Relaxed structures: Ni2Al3 with Zn on 4 of 8 Ni sites and Sb on 6 of 12 Al sites

The cell and atoms relaxed within their starting symmetry. The learned potential PET-MAD chose the sites of any additives.

The crystal (Al6Ni4Sb6Zn4), relaxed in r2SCAN:
20
Lattice="8.1125 -0.3049 -0.4747 -1.9606 6.4279 0.2224 -3.5847 -2.9978 7.2945" pbc="T T T"
Sb 3.337 2.889 -0.06
Sb -0.722 3.578 0.902
Ni 3.479 5.64 1.012
Ni 1.225 1.761 1.056
Al 3.156 0.111 1.487
Zn 0.184 -0.377 1.937
Sb 5.703 1.395 2.137
Al 1.789 4.01 2.219
Ni 3.408 2.256 2.49
Sb 4.495 4.494 3.186
Al 1.35 1.456 3.494
Sb 2.525 -1.245 4.256
Al 3.948 1.28 4.634
Ni 2.471 3.372 4.67
Zn -0.99 1.155 4.756
Al -2.737 -0.568 5.842
Zn 1.237 1.76 6.09
Sb -1.445 3.473 6.241
Al 3.522 -2.359 6.813
Zn -4.114 3.293 7.01
